Relaxed point defects in Ca3MgSb2N6 (C2/m)

Each is one defect in a periodic cell, named by the atoms that it adds and removes. Nearby atoms may have rearranged, and its site needn't be the most stable one. Unless it was free, the lattice is the bulk crystal's, which may come from another functional.

N in place of one Ca atom (Ca17Mg6N37Sb12, charge -5), loosely relaxed in r2SCAN+rVV10:
72
Lattice="0 -9.7455 0 6.5661 -4.8728 5.4709 -3.7463 0 10.95" pbc="T T T"
N 0.276 -5.461 0.428
N 0.795 -1.54 1.462
N 0.822 -5.078 1.634
N 0.887 -8.174 1.681
Mg 1.898 -9.768 2.738
Sb 1.969 -3.229 2.725
Sb -0.927 -8.136 2.756
Sb 1.859 -6.582 2.803
Sb -0.915 -1.654 2.76
N -0.077 -9.782 3.948
N 2.905 -8.094 3.911
N 2.997 -11.312 3.98
N -0.02 -6.623 4.039
N 2.877 -4.96 4.036
N -0.159 -3.143 4.066
Ca 3.855 -13.009 5.436
Ca 1.019 -11.332 5.438
Ca 0.946 -4.848 5.393
Ca 6.518 -14.481 5.47
Ca 1.024 -8.242 5.451
Ca 3.807 -6.509 5.483
Ca 4.205 -9.917 5.552
N 2.023 -9.781 7.037
N -0.948 -8.127 6.971
N 1.844 -6.6 7.009
N -0.848 -4.878 6.996
N 1.81 -3.208 7.041
N -0.972 -1.697 7.049
N 4.665 -8.087 7.085
N 4.725 -4.886 7.076
N 4.552 -11.524 7.205
Sb 0.02 -6.538 8.149
Sb 2.785 -11.422 8.25
Mg -0.009 -9.76 8.201
Sb 2.828 -8.157 8.213
Mg 2.811 -4.891 8.195
Sb -0.023 -3.277 8.193
Mg 5.602 -9.796 8.27
Mg -2.825 -4.916 8.256
N -1.73 -6.601 9.229
N -1.838 -3.182 9.347
N 0.954 -11.447 9.381
N 3.644 -9.764 9.421
N -1.972 -9.744 9.358
N 0.98 -8.079 9.352
N 3.73 -6.56 9.367
N 0.8 -4.882 9.361
N 3.75 -12.994 9.452
Ca 1.837 -9.736 10.95
Ca 1.813 -6.429 10.896
Ca -1.217 -4.997 10.939
Ca 4.692 -4.91 10.93
Ca -3.728 -3.305 10.921
Ca 1.845 -3.33 10.932
Ca 4.686 -11.352 10.954
Ca -0.989 -11.327 10.97
Ca 4.635 -8.171 10.975
Ca -1.128 -8.113 10.968
N 0.005 -9.723 12.409
N 2.771 -8.004 12.418
N -0.023 -6.584 12.448
N 0.101 -3.124 12.433
N 2.82 -11.423 12.452
N 2.904 -4.889 12.488
Sb 0.923 -8.107 13.6
Sb 3.747 -12.971 13.666
Sb 1 -11.331 13.666
Sb 3.727 -6.502 13.657
Mg 0.929 -4.871 13.662
N 1.801 -9.627 14.604
N 1.929 -12.916 14.759
N 1.929 -6.561 14.808

N in place of one Ca atom (Ca17Mg6N37Sb12, charge +2, atomic moments summing to 0.7 μB), loosely relaxed in r2SCAN+rVV10:
72
Lattice="0 -9.7455 0 6.5661 -4.8728 5.4709 -3.7463 0 10.95" pbc="T T T"
Ca 0.02 -9.681 0.088
Ca -0.007 -3.355 0.065
N 0.914 -8.056 1.638
N 1.015 -4.808 1.643
N 0.903 -1.695 1.563
Sb 1.764 -6.447 2.695
Mg 1.853 -9.716 2.763
Sb 1.828 -3.251 2.762
Sb -0.935 -1.611 2.752
N 2.885 -11.418 3.902
N -0.077 -9.738 3.905
N 2.939 -8.072 3.901
N 0.048 -6.544 3.934
N 2.783 -4.842 3.9
N 0.046 -3.136 3.945
Ca 0.98 -8.178 5.443
Ca -1.839 -6.434 5.42
Ca 0.918 -11.29 5.51
Ca 3.761 -6.436 5.483
Ca 0.955 -4.858 5.466
Ca -1.864 -3.301 5.457
Ca 3.818 -9.79 5.555
Ca 3.705 -3.27 5.579
N -0.922 -8.086 6.935
N 1.974 -9.749 7.05
N 4.659 -8.052 7.047
N 1.86 -6.566 7.022
N -0.849 -4.863 7.013
N 4.579 -11.447 7.13
N 4.761 -4.867 7.052
N 1.803 -3.173 7.054
N -1.026 -1.699 7.059
Sb -2.621 -8.123 8.097
Sb 5.622 -12.963 8.197
Sb 2.803 -11.382 8.247
Mg 5.622 -9.767 8.181
Mg 0.04 -9.747 8.197
Sb 2.832 -8.124 8.212
Sb 0.074 -6.49 8.17
Mg -2.709 -4.914 8.158
Mg 2.824 -4.862 8.219
Sb -0.006 -3.25 8.202
N -1.738 -6.587 9.229
N 3.773 -12.932 9.427
N 0.947 -11.426 9.397
N -1.972 -9.712 9.377
N 3.665 -9.73 9.403
N 0.986 -8.039 9.366
N 3.789 -6.564 9.387
N 0.837 -4.866 9.378
N -1.881 -3.19 9.382
Ca -0.98 -11.328 10.902
Ca 1.846 -9.713 10.902
Ca -1.067 -8.101 10.916
Ca 1.876 -6.43 10.888
Ca -1.101 -4.949 10.866
Ca 4.68 -4.881 10.91
Ca 1.846 -3.309 10.915
N -0.087 -6.509 12.435
N 0.079 -9.69 12.543
N -0.054 -3.186 12.5
N 2.736 -11.455 12.577
N 2.702 -8.083 12.582
N 2.846 -4.821 12.598
Sb 0.797 -11.373 13.513
Sb 0.837 -7.921 13.571
Mg 0.826 -4.922 13.575
Sb 3.742 -6.499 13.711
N 1.906 -6.551 14.855
N 1.987 -12.58 15.174
N 2.101 -10.323 15.25
N 2.345 -11.472 15.666

N in place of one Ca atom (Ca17Mg6N37Sb12, charge +4, atomic moments summing to 0.7 μB), loosely relaxed in r2SCAN+rVV10:
72
Lattice="0 -9.7455 0 6.5661 -4.8728 5.4709 -3.7463 0 10.95" pbc="T T T"
Ca 0.002 -6.431 0.043
N 0.658 -8.7 0.849
N 1.042 -4.915 1.62
N 0.945 -1.801 1.652
Mg 1.813 -9.791 2.638
Mg -0.924 -4.888 2.741
Sb -0.86 -1.697 2.734
Sb 1.994 -6.358 2.844
Sb 1.909 -3.24 2.798
N -0.044 -9.713 3.827
N 2.806 -8.057 3.811
N 0.086 -6.635 3.798
N 2.917 -11.456 3.954
N 2.794 -4.849 3.959
N 0.065 -3.2 3.968
Ca 0.978 -8.174 5.446
Ca 0.972 -11.312 5.476
Ca -1.862 -9.752 5.484
Ca 3.778 -9.754 5.483
Ca 6.564 -8.102 5.473
Ca -1.862 -6.418 5.473
Ca 3.864 -6.441 5.47
Ca 0.96 -4.851 5.533
Ca -1.867 -3.287 5.476
Ca 3.816 -3.335 5.509
N 1.982 -9.743 7.029
N 4.68 -8.075 7.031
N 1.834 -6.567 7.022
N 4.662 -11.499 7.059
N -0.979 -8.086 7.055
N -0.876 -4.866 7.057
N 1.823 -3.158 7.06
N -1.032 -1.628 7.13
N 4.678 -4.95 7.18
Mg 0.142 -9.736 8.129
Sb -2.78 -8.083 8.125
Sb 2.79 -11.361 8.217
Sb 2.838 -8.1 8.175
Sb 0.007 -6.487 8.208
Mg 2.692 -4.856 8.227
Sb -0.03 -3.212 8.232
Sb 5.489 -13.028 8.284
N 3.832 -6.517 9.331
N 3.763 -12.912 9.433
N 0.94 -11.406 9.399
N 3.689 -9.736 9.353
N 0.992 -8.044 9.359
N -1.862 -6.582 9.365
N 0.831 -4.859 9.383
N -1.871 -3.157 9.393
N -2.309 -9.595 9.763
N -3.303 -8.984 10.524
Ca 1.88 -9.743 10.901
Ca -0.841 -8.126 10.915
Ca 1.885 -6.423 10.913
Ca -0.952 -4.846 10.95
Ca 1.839 -3.294 10.944
Ca -1.054 -11.282 10.975
N 0.046 -9.72 12.483
N 2.746 -8.075 12.455
N -0.069 -6.553 12.492
N 2.717 -11.48 12.568
N 2.908 -4.869 12.576
N 0.021 -3.178 12.61
Sb 0.834 -11.236 13.594
Sb 0.912 -8.112 13.646
Mg 3.738 -9.762 13.691
Sb 3.649 -6.598 13.657
Mg 1.016 -4.914 13.729
N 1.788 -9.789 14.822
N 1.869 -6.649 14.785
N 2.244 -13.3 15.27

N in place of one Ca atom (Ca17Mg6N37Sb12, charge -2, atomic moments summing to 0.7 μB), loosely relaxed in r2SCAN+rVV10:
72
Lattice="0 -9.7455 0 6.5661 -4.8728 5.4709 -3.7463 0 10.95" pbc="T T T"
N 0.996 -4.876 1.609
N 0.924 -7.967 1.727
N 0.928 -1.785 1.736
Mg 1.805 -9.748 2.703
Sb -0.91 -8.138 2.749
Sb 1.862 -6.484 2.795
Mg -0.919 -4.872 2.75
Sb 1.864 -3.267 2.796
Sb -0.909 -1.612 2.752
N 2.757 -4.872 3.929
N 2.89 -11.46 3.977
N -0.059 -9.743 3.957
N 2.886 -8.026 3.977
N 0.02 -6.529 3.996
N 0.018 -3.214 3.998
Ca 0.979 -11.336 5.466
Ca 3.786 -9.742 5.477
Ca 0.975 -8.155 5.469
Ca 3.913 -6.377 5.47
Ca 0.965 -4.873 5.522
Ca 3.914 -3.37 5.472
N 1.96 -9.75 7.043
N -0.983 -8.054 7.013
N 4.658 -8.044 7.048
N -0.982 -1.702 7.01
N 4.657 -11.455 7.05
N 1.844 -6.569 7.058
N -0.872 -4.878 7.062
N 4.764 -4.878 7.143
N 1.843 -3.186 7.057
Sb 2.819 -11.386 8.205
Mg 0.034 -9.747 8.161
Sb 2.819 -8.105 8.205
Sb -0.025 -6.51 8.217
Mg 2.823 -4.874 8.228
Sb -0.025 -3.236 8.215
N -2.128 -9.751 9.262
N 3.779 -12.905 9.405
N 0.935 -11.419 9.371
N 3.653 -9.742 9.361
N 0.932 -8.066 9.37
N -1.858 -6.566 9.376
N 3.777 -6.579 9.408
N 0.837 -4.869 9.384
N -1.857 -3.168 9.373
N -2.656 -9.778 10.495
Ca 4.695 -11.307 10.929
Ca 1.827 -9.745 10.923
Ca 4.693 -8.185 10.928
Ca 1.822 -6.464 10.926
Ca 4.68 -4.873 10.943
Ca 1.826 -3.286 10.925
Ca -3.727 -3.151 10.949
Ca -1.051 -11.309 11.017
Ca -1.075 -8.194 11.008
Ca -3.734 -6.569 10.956
Ca -0.974 -4.877 10.975
N 2.76 -11.404 12.438
N 2.76 -8.093 12.436
N 2.828 -4.875 12.419
N 0.036 -9.749 12.537
N -0.089 -6.586 12.495
N -0.084 -3.179 12.503
Sb 3.664 -12.927 13.6
Sb 3.665 -6.564 13.597
Sb 0.897 -11.361 13.688
Mg 3.722 -9.745 13.683
Sb 0.895 -8.129 13.683
Mg 0.967 -4.872 13.683
N 1.873 -12.859 14.745
N 1.867 -6.622 14.737
N 1.809 -9.739 14.833

N in place of one Mg atom (Ca18Mg5N37Sb12, charge +1), loosely relaxed in r2SCAN+rVV10:
72
Lattice="0 -9.7455 0 6.5661 -4.8728 5.4709 -3.7463 0 10.95" pbc="T T T"
N 0.887 -8.101 1.568
N 0.902 -1.731 1.576
N 0.754 -5.101 1.801
Sb 2.062 -6.619 2.724
N -0.191 -5.307 2.728
Mg 1.875 -9.736 2.762
Sb 1.917 -3.097 2.865
N 0.116 -6.217 3.657
N 2.908 -11.383 3.948
N -0.079 -9.661 3.882
N 2.88 -8.064 3.938
N 2.74 -4.848 3.852
N 0.153 -2.999 4.009
Ca 6.508 -11.395 5.446
Ca 3.722 -3.342 5.438
Ca 6.505 -8.178 5.528
Ca 0.931 -8.137 5.492
Ca 3.713 -6.418 5.476
Ca 0.943 -4.762 5.515
Ca 0.946 -11.229 5.563
Ca 3.825 -9.753 5.601
N 4.579 -11.607 6.967
N 1.941 -9.699 7.03
N -0.993 -8.024 7.004
N 4.591 -7.948 6.987
N 1.794 -6.535 7.018
N -0.874 -4.874 7.049
N 4.753 -4.935 7.018
N -0.998 -1.708 7.04
N 1.822 -3.168 7.057
Sb 5.528 -13.116 8.088
Sb 2.83 -11.357 8.225
Mg 0.002 -9.732 8.22
Sb 2.833 -8.135 8.21
Sb 5.61 -6.572 8.213
Sb -0.008 -6.492 8.205
Mg -2.795 -4.871 8.214
Mg 2.78 -4.893 8.21
Sb -0.011 -3.235 8.223
Sb -2.805 -1.637 8.202
N 3.814 -12.916 9.387
N 0.963 -11.443 9.384
N -1.95 -9.743 9.362
N 3.542 -9.749 9.412
N 0.96 -8.025 9.366
N -1.856 -6.565 9.4
N 3.793 -6.564 9.391
N 0.824 -4.867 9.407
N -1.854 -3.182 9.412
Ca -0.94 -11.322 10.943
Ca 4.65 -11.265 10.903
Ca -0.939 -8.189 10.915
Ca 4.714 -8.203 10.869
Ca 1.888 -6.453 10.933
Ca -0.983 -4.872 10.94
Ca 4.689 -4.871 10.944
Ca 1.862 -3.303 10.941
Ca 1.832 -9.735 10.957
N 2.759 -11.452 12.505
N 2.784 -8.064 12.51
N -0.01 -6.591 12.485
N 2.883 -4.88 12.517
N -0.096 -3.193 12.519
N 0.07 -9.746 12.559
Sb 3.754 -12.995 13.664
Sb 0.964 -11.359 13.693
Sb 1.016 -8.164 13.698
Mg 0.958 -4.862 13.667
N 1.911 -12.941 14.839
N 1.828 -9.755 14.875
N 1.916 -6.589 14.858
Ca 2.811 -4.919 16.383

N in place of one Mg atom (Ca18Mg5N37Sb12, charge +3), loosely relaxed in r2SCAN+rVV10:
72
Lattice="0 -9.7455 0 6.5661 -4.8728 5.4709 -3.7463 0 10.95" pbc="T T T"
Ca -0.011 -3.333 0.064
N 1.155 -4.886 1.53
N 0.87 -8.022 1.629
N 0.89 -1.692 1.573
Sb 2.026 -6.447 2.6
Mg 1.905 -9.741 2.75
Sb 1.862 -3.247 2.733
Sb -0.925 -1.741 2.727
N -0.43 -6.295 3.832
N 2.892 -11.399 3.944
N -0.072 -9.721 3.931
N 2.8 -8 3.891
N 2.723 -4.863 3.899
N 0.108 -3.068 3.956
Ca 3.75 -6.394 5.397
Ca 0.875 -4.809 5.409
Ca -1.809 -3.311 5.445
Ca 3.74 -3.311 5.402
Ca 0.969 -11.259 5.461
Ca 3.762 -9.661 5.478
Ca 0.908 -8.13 5.455
Ca -1.868 -0.042 5.52
N 4.562 -7.946 6.958
N 1.781 -6.531 6.971
N -0.88 -4.894 7.05
N 4.75 -4.865 7.011
N 1.832 -3.175 6.986
N -0.959 -1.719 7.049
N 1.986 -9.734 7.101
N -0.944 -8.085 7.063
N 4.75 -11.236 7.43
Sb 2.791 -7.977 8.071
Sb 5.622 -13.2 8.196
Sb 2.641 -11.473 8.206
Mg -0.006 -9.74 8.229
Sb -0.007 -6.49 8.215
Mg 2.788 -4.874 8.173
Sb -0.066 -3.285 8.205
Sb -2.803 -1.641 8.225
Sb -2.819 -8.141 8.266
N 5.082 -10.665 8.657
N 3.759 -12.972 9.345
N 4.107 -9.995 9.297
N 0.892 -4.865 9.332
N 0.98 -11.432 9.415
N -1.934 -9.753 9.387
N 1.061 -8.065 9.364
N -1.812 -6.581 9.403
N 3.804 -6.602 9.356
N -1.828 -3.173 9.399
Ca -0.897 -8.195 10.926
Ca 1.916 -6.451 10.941
Ca -0.881 -4.848 10.905
Ca -3.737 -0.026 10.936
Ca -0.936 -11.321 10.98
Ca 1.924 -9.739 10.963
Ca -3.699 -6.401 10.987
Ca 1.856 -3.323 10.992
Ca 4.602 -11.407 11.168
N 2.755 -11.452 12.549
N 0.122 -9.735 12.514
N 2.809 -8.069 12.493
N 0.032 -6.588 12.474
N 2.903 -4.874 12.543
N -0.025 -3.166 12.547
Sb 0.941 -11.369 13.712
Mg 3.743 -9.736 13.713
Sb 0.999 -8.131 13.673
Mg 0.983 -4.859 13.673
N 1.929 -12.906 14.92
N 1.808 -9.739 14.872
N 1.937 -6.582 14.852

N in place of one Mg atom (Ca18Mg5N37Sb12, charge -1, atomic moments summing to 1.4 μB), loosely relaxed in r2SCAN+rVV10:
72
Lattice="0 -9.7455 0 6.5661 -4.8728 5.4709 -3.7463 0 10.95" pbc="T T T"
N 0.888 -8.03 1.548
N 1.158 -4.878 1.509
N 0.895 -1.677 1.506
Sb 1.984 -6.463 2.623
Mg 1.87 -9.728 2.733
Sb 1.855 -3.234 2.712
N -0.094 -9.682 3.848
N 2.879 -11.412 3.896
N 2.845 -8.02 3.878
N 0.057 -6.591 3.929
N 2.727 -4.872 3.873
N 0.179 -2.948 3.929
N -0.56 -5.472 3.965
Ca -1.747 -3.453 5.242
Ca 3.735 -6.431 5.429
Ca 3.734 -3.311 5.402
Ca 6.535 -11.28 5.537
Ca 0.97 -11.248 5.498
Ca 0.945 -8.173 5.475
Ca 6.539 -8.203 5.537
Ca -1.866 -0.034 5.46
Ca 3.809 -9.745 5.563
Ca 1.002 -4.79 5.553
N 4.569 -11.564 6.984
N 1.935 -9.715 7.013
N -0.995 -8.052 7.015
N 4.585 -7.958 6.974
N 1.813 -6.555 7.014
N 4.746 -4.898 7.005
N 1.829 -3.158 7.036
N -1 -1.735 6.995
N -0.865 -4.882 7.065
Sb 5.539 -13.06 8.111
Sb 2.816 -11.355 8.214
Mg -0.002 -9.737 8.205
Sb 2.823 -8.124 8.187
Sb 0.002 -6.497 8.198
Sb 5.633 -6.536 8.175
Mg 2.804 -4.882 8.207
Sb -0.008 -3.231 8.194
N 3.789 -12.921 9.388
N 0.943 -11.443 9.366
N -1.947 -9.744 9.351
N 3.427 -9.747 9.398
N 0.951 -8.02 9.36
N -1.848 -6.562 9.377
N 3.811 -6.578 9.381
N 0.892 -4.869 9.353
N -1.843 -3.172 9.376
Ca -0.949 -11.321 10.941
Ca -0.947 -8.167 10.919
Ca 1.926 -6.469 10.919
Ca -0.903 -4.86 10.873
Ca 1.864 -3.299 10.928
Ca 4.58 -11.32 11.009
Ca 1.815 -9.722 10.981
N 2.743 -11.438 12.516
N 0.049 -9.736 12.535
N 2.778 -8.069 12.502
N 0.015 -6.578 12.467
N 2.889 -4.873 12.505
N -0.025 -3.168 12.505
Sb 3.745 -12.99 13.684
Sb 0.926 -11.37 13.694
Mg 3.75 -9.728 13.683
Sb 0.96 -8.127 13.686
Sb 3.756 -6.525 13.651
Mg 0.967 -4.859 13.652
N 1.798 -9.735 14.85
N 1.93 -6.571 14.845
N 1.93 -12.916 14.865
Ca 2.817 -4.885 16.387

N in place of one Mg atom (Ca18Mg5N37Sb12, charge -3), loosely relaxed in r2SCAN+rVV10:
72
Lattice="0 -9.7455 0 6.5661 -4.8728 5.4709 -3.7463 0 10.95" pbc="T T T"
Ca -0.03 -6.426 0.105
N 0.93 -8.135 1.44
N 1.152 -4.841 1.48
N 0.901 -1.684 1.497
Mg 1.878 -9.757 2.72
Sb 1.921 -6.475 2.66
Sb 1.853 -3.251 2.721
Sb -0.92 -1.647 2.717
N 2.894 -11.425 3.892
N -0.075 -9.764 3.872
N 2.92 -8.11 3.926
N 2.768 -4.824 3.892
N 0.205 -2.914 3.932
N -0.622 -5.395 3.995
N 0.021 -6.518 4.055
Ca -1.697 -3.527 5.153
Ca 0.949 -8.168 5.418
Ca 3.717 -6.42 5.424
Ca 3.73 -3.305 5.434
Ca 0.978 -11.257 5.513
Ca 0.975 -4.825 5.521
Ca 3.808 -9.736 5.57
Ca 6.522 -8.205 5.552
N 4.534 -11.534 6.969
N 1.911 -9.701 7.004
N -1.001 -8.063 7.024
N 4.573 -7.931 6.981
N 1.807 -6.566 7.028
N 4.743 -4.881 7.039
N 1.811 -3.167 7.049
N -1.01 -1.75 6.995
N -0.872 -4.883 7.102
Sb 5.585 -13.022 8.153
Sb 2.819 -11.352 8.22
Mg 0.001 -9.735 8.207
Sb 2.802 -8.121 8.186
Sb -0.004 -6.5 8.207
Mg -2.815 -4.866 8.229
Mg 2.804 -4.867 8.215
Sb -0.018 -3.242 8.199
N -1.952 -9.759 9.346
N 3.728 -12.92 9.415
N 0.92 -11.445 9.367
N 3.343 -9.729 9.399
N 0.936 -8.017 9.367
N -1.85 -6.572 9.387
N 3.801 -6.59 9.391
N 0.887 -4.88 9.375
N -1.853 -3.177 9.39
Ca -0.959 -11.325 10.95
Ca -0.947 -8.175 10.935
Ca 1.927 -6.488 10.932
Ca -0.905 -4.873 10.894
Ca 4.698 -4.911 10.914
Ca 1.857 -3.298 10.932
Ca 4.615 -11.324 10.989
Ca 1.822 -9.734 11.015
N 2.751 -11.445 12.523
N 0.056 -9.757 12.536
N 2.767 -8.083 12.516
N -0.002 -6.59 12.502
N 2.884 -4.886 12.502
N -0.017 -3.169 12.499
Sb 3.746 -12.998 13.686
Sb 0.935 -11.38 13.706
Sb 0.952 -8.147 13.712
Sb 3.751 -6.539 13.652
Mg 0.946 -4.868 13.663
N 1.935 -12.925 14.865
N 1.83 -9.761 14.863
N 1.927 -6.575 14.852
Ca 2.805 -4.891 16.401

N in place of one Mg atom (Ca18Mg5N37Sb12, charge -5), loosely relaxed in r2SCAN+rVV10:
72
Lattice="0 -9.7455 0 6.5661 -4.8728 5.4709 -3.7463 0 10.95" pbc="T T T"
Ca 0.001 -6.407 0.14
N 0.87 -8.235 1.35
N 1.171 -4.683 1.356
N 0.898 -1.662 1.495
Mg 1.875 -9.735 2.711
Sb 1.884 -6.408 2.672
Sb 1.865 -3.225 2.698
Sb -0.919 -1.643 2.713
N 2.897 -11.399 3.89
N -0.075 -9.789 3.879
N 2.842 -4.723 3.915
N 0.21 -2.919 3.912
N 2.98 -8.18 3.985
N -0.627 -5.479 4.095
N -0.149 -6.711 4.284
Ca -1.674 -3.577 5.125
Ca 0.964 -8.209 5.42
Ca 3.696 -6.418 5.401
Ca 6.512 -4.911 5.427
Ca 0.98 -11.27 5.496
Ca 6.511 -8.166 5.506
Ca 0.991 -4.875 5.451
Ca 3.748 -3.274 5.458
Ca 3.831 -9.738 5.58
N 4.554 -11.512 6.992
N 1.918 -9.729 7.015
N 4.569 -7.923 6.978
N 1.806 -6.58 7.038
N 4.723 -4.888 7.049
N 1.807 -3.166 7.033
N -1.002 -1.74 6.974
N -1.021 -8.078 7.08
N -0.861 -4.879 7.108
Sb 5.628 -13.021 8.17
Sb 2.826 -11.357 8.227
Mg -0.002 -9.74 8.215
Sb -2.816 -8.118 8.237
Sb 2.802 -8.124 8.185
Sb -0.01 -6.501 8.206
Mg -2.811 -4.861 8.236
Mg 2.803 -4.861 8.205
Sb -0.014 -3.242 8.183
N 3.676 -12.94 9.403
N 0.911 -11.444 9.369
N -1.96 -9.774 9.352
N 3.323 -9.719 9.398
N 0.933 -8.017 9.37
N -1.848 -6.556 9.404
N 3.809 -6.599 9.394
N 0.9 -4.876 9.36
N -1.847 -3.166 9.363
Ca 4.708 -14.61 10.898
Ca 1.949 -6.492 10.923
Ca -0.871 -4.881 10.898
Ca 1.855 -3.295 10.934
Ca -0.978 -11.329 10.953
Ca 4.573 -11.337 11.004
Ca 1.819 -9.733 11.02
Ca -0.971 -8.174 10.963
N 0.045 -6.573 12.45
N 2.739 -11.445 12.541
N 0.053 -9.755 12.524
N 2.776 -8.089 12.509
N 2.895 -4.875 12.492
N 0.006 -3.14 12.495
Sb 3.759 -6.534 13.63
Sb 0.94 -11.364 13.717
Sb 0.925 -8.135 13.706
Mg 0.941 -4.856 13.656
N 1.922 -6.564 14.815
N 1.945 -12.905 14.872
N 1.852 -9.761 14.855

N in place of one Mg atom (Ca18Mg5N37Sb12, charge +2, atomic moments summing to 0.7 μB), loosely relaxed in r2SCAN+rVV10:
72
Lattice="0 -9.7455 0 6.5661 -4.8728 5.4709 -3.7463 0 10.95" pbc="T T T"
Ca 0.041 -6.395 0.052
Ca -0.014 -3.327 0.069
N 1.163 -4.868 1.519
N 0.884 -8.029 1.615
N 0.897 -1.687 1.568
Sb 1.983 -6.439 2.615
Sb 1.864 -3.24 2.734
Sb -0.921 -1.725 2.729
Mg 1.9 -9.736 2.751
N -0.417 -6.358 3.811
N 2.893 -11.397 3.943
N -0.071 -9.733 3.926
N 2.799 -7.997 3.899
N 2.733 -4.843 3.905
N 0.113 -3.063 3.959
Ca 3.745 -6.383 5.407
Ca 0.871 -4.821 5.392
Ca -1.812 -3.325 5.425
Ca 3.747 -3.285 5.437
Ca 0.97 -11.26 5.475
Ca 3.764 -9.662 5.492
Ca 0.897 -8.129 5.456
Ca -1.876 -0.048 5.509
N 4.577 -7.93 6.945
N 1.79 -6.544 6.982
N -0.876 -4.899 7.045
N 4.756 -4.856 7.027
N 1.83 -3.179 7
N -0.968 -1.725 7.042
N 1.972 -9.733 7.09
N -0.951 -8.09 7.068
N 4.752 -11.243 7.375
Sb 2.819 -8.014 8.082
Sb 5.615 -13.162 8.225
Sb 2.672 -11.475 8.235
Mg -0.001 -9.744 8.227
Sb 0.003 -6.501 8.21
Mg 2.793 -4.884 8.188
Sb -0.056 -3.283 8.199
Sb -2.803 -1.642 8.223
Sb -2.814 -8.14 8.265
N 5.124 -10.6 8.586
N 4.062 -10.001 9.264
N 0.887 -4.876 9.335
N 3.748 -12.992 9.382
N 0.968 -11.444 9.411
N -1.934 -9.754 9.39
N 1.063 -8.074 9.374
N -1.81 -6.582 9.402
N 3.805 -6.602 9.362
N -1.83 -3.18 9.394
Ca -0.904 -8.191 10.939
Ca 1.911 -6.456 10.943
Ca -0.883 -4.852 10.904
Ca -3.737 -0.013 10.947
Ca -0.934 -11.322 10.975
Ca 1.927 -9.746 10.958
Ca 1.856 -3.328 10.989
Ca 4.604 -11.417 11.125
N 0.122 -9.735 12.515
N 2.803 -8.069 12.494
N 0.017 -6.581 12.488
N 2.899 -4.877 12.547
N -0.022 -3.161 12.547
N 2.758 -11.454 12.55
Sb 0.943 -11.366 13.714
Mg 3.746 -9.739 13.709
Sb 0.985 -8.124 13.677
Mg 0.971 -4.857 13.682
N 1.93 -12.901 14.921
N 1.807 -9.734 14.87
N 1.937 -6.577 14.854

N in place of one Mg atom (Ca18Mg5N37Sb12, charge -2, atomic moments summing to 0.7 μB), loosely relaxed in r2SCAN+rVV10:
72
Lattice="0 -9.7455 0 6.5661 -4.8728 5.4709 -3.7463 0 10.95" pbc="T T T"
N 0.901 -8.069 1.517
N 1.149 -4.862 1.5
N 0.897 -1.679 1.502
Mg 1.868 -9.742 2.733
Sb 1.94 -6.47 2.659
Sb 1.846 -3.249 2.721
N 2.881 -11.419 3.896
N -0.095 -9.721 3.855
N 2.877 -8.057 3.895
N 0.091 -6.628 3.877
N 2.744 -4.854 3.882
N 0.176 -2.929 3.92
N -0.534 -5.494 4.111
Ca -1.709 -3.511 5.189
Ca 3.73 -6.425 5.428
Ca 3.737 -3.306 5.415
Ca 0.97 -11.258 5.5
Ca 0.94 -8.177 5.465
Ca 6.529 -8.203 5.548
Ca 6.53 -11.284 5.563
Ca 3.807 -9.737 5.571
Ca 1.016 -4.805 5.561
N 4.552 -11.55 6.981
N 1.919 -9.712 7.005
N -0.998 -8.061 7.018
N 4.574 -7.943 6.978
N 1.806 -6.563 7.026
N 4.741 -4.885 7.023
N -1.008 -1.744 6.996
N -0.871 -4.883 7.092
N 1.819 -3.152 7.051
Sb 5.558 -13.033 8.148
Sb 2.817 -11.348 8.219
Mg -0.004 -9.738 8.212
Sb 2.81 -8.123 8.191
Sb -0.01 -6.499 8.208
Sb 5.636 -6.52 8.184
Mg 2.804 -4.874 8.217
Sb -0.022 -3.239 8.201
N 3.756 -12.925 9.397
N 0.929 -11.447 9.368
N -1.952 -9.751 9.352
N 3.387 -9.731 9.394
N 0.936 -8.018 9.366
N -1.856 -6.568 9.39
N 3.801 -6.589 9.387
N 0.888 -4.876 9.369
N -1.853 -3.176 9.391
Ca -0.956 -11.325 10.95
Ca -0.952 -8.172 10.933
Ca 1.923 -6.483 10.93
Ca -0.908 -4.867 10.889
Ca 4.695 -4.922 10.925
Ca 1.857 -3.301 10.931
Ca 4.583 -11.342 10.999
Ca 1.818 -9.728 10.998
N 2.741 -11.442 12.522
N 0.046 -9.747 12.537
N 2.769 -8.078 12.513
N -0.001 -6.585 12.492
N 2.885 -4.88 12.507
N -0.025 -3.17 12.507
Sb 3.744 -12.993 13.688
Sb 0.927 -11.375 13.701
Mg 3.747 -9.736 13.694
Sb 0.951 -8.139 13.702
Sb 3.751 -6.536 13.656
Mg 0.953 -4.864 13.658
N 1.932 -12.921 14.87
N 1.81 -9.748 14.86
N 1.927 -6.571 14.853
Ca 2.815 -4.885 16.402
